Relaxed surfaces of Fe2Zn (C2/m)

Miller indices refer to the conventional cell with roughly a = 4.1 Å, b = 3.0 Å, c = 12.3 Å, beta = 91.2°. A slab's termination, or an adsorbate's site, needn't be the most stable one. Unless it was free, the lattice is the bulk crystal's, which may come from another functional.

A (001) slab (4 Fe and 2 Zn atoms, net moment 9.7 μB), relaxed in RPBE:
6
Lattice="2.555 0 0 0.7961 2.4278 0 0 0 24.2987" pbc="T T F"
Zn 2.317 1.679 7.069
Fe 0.644 0.466 9.191
Fe 2.32 1.681 11.148
Fe 0.645 0.467 13.151
Fe 2.321 1.682 15.107
Zn 0.648 0.47 17.23

A (001) slab with C added as an adsorbate (1 C, 16 Fe and 8 Zn atoms, net moment 39 μB), relaxed in RPBE with the first 16 atoms held:
25
Lattice="5.1099 0 0 1.5922 4.8556 0 0 0 24.2987" pbc="T T F"
Zn 2.317 1.679 5.819
Zn 4.872 1.679 5.819
Zn 3.113 4.106 5.819
Zn 5.668 4.106 5.819
Fe 0.644 0.466 7.941
Fe 3.199 0.466 7.941
Fe 1.44 2.894 7.941
Fe 3.995 2.894 7.941
Fe 2.32 1.681 9.898
Fe 4.875 1.681 9.898
Fe 3.116 4.109 9.898
Fe 5.671 4.109 9.898
Fe 0.645 0.467 11.901
Fe 3.2 0.467 11.901
Fe 1.441 2.895 11.901
Fe 3.996 2.895 11.901
Fe 4.876 1.682 13.838
Fe 3.118 4.109 13.838
Fe 5.673 4.11 13.85
Fe 2.321 1.682 13.951
Zn 0.8 0.579 16.012
Zn 3.841 2.782 16.013
Zn 3.382 0.215 16.134
Zn 1.258 3.147 16.134
C 2.32 1.681 16.77

A (001) slab with O added as an adsorbate (16 Fe, 1 O and 8 Zn atoms, net moment 38.5 μB), relaxed in RPBE with the first 16 atoms held:
25
Lattice="5.1099 0 0 1.5922 4.8556 0 0 0 24.2987" pbc="T T F"
Zn 2.317 1.679 5.819
Zn 4.872 1.679 5.819
Zn 3.113 4.106 5.819
Zn 5.668 4.106 5.819
Fe 0.644 0.466 7.941
Fe 3.199 0.466 7.941
Fe 1.44 2.894 7.941
Fe 3.995 2.894 7.941
Fe 2.32 1.681 9.898
Fe 4.875 1.681 9.898
Fe 3.116 4.109 9.898
Fe 5.671 4.109 9.898
Fe 0.645 0.467 11.901
Fe 3.2 0.467 11.901
Fe 1.441 2.895 11.901
Fe 3.996 2.895 11.901
Fe 4.891 1.666 13.815
Fe 3.107 4.129 13.815
Fe 2.32 1.681 13.859
Fe 5.668 4.106 13.975
Zn 3.986 2.888 15.769
Zn 0.649 0.47 15.945
Zn 3.259 0.415 16.165
Zn 1.409 2.968 16.165
O 1.895 1.373 17.206

A (001) slab (16 Fe and 8 Zn atoms, net moment 38.1 μB), relaxed in RPBE with the first 16 atoms held:
24
Lattice="5.1099 0 0 1.5922 4.8556 0 0 0 24.2987" pbc="T T F"
Zn 2.317 1.679 5.819
Zn 4.872 1.679 5.819
Zn 3.113 4.106 5.819
Zn 5.668 4.106 5.819
Fe 0.644 0.466 7.941
Fe 3.199 0.466 7.941
Fe 1.44 2.894 7.941
Fe 3.995 2.894 7.941
Fe 2.32 1.681 9.898
Fe 4.875 1.681 9.898
Fe 3.116 4.109 9.898
Fe 5.671 4.109 9.898
Fe 0.645 0.467 11.901
Fe 3.2 0.467 11.901
Fe 1.441 2.895 11.901
Fe 3.996 2.895 11.901
Fe 2.322 1.682 13.863
Fe 4.877 1.68 13.858
Fe 3.116 4.111 13.858
Fe 5.671 4.109 13.861
Zn 0.648 0.47 15.975
Zn 3.203 0.464 15.986
Zn 1.439 2.899 15.986
Zn 3.994 2.893 15.968
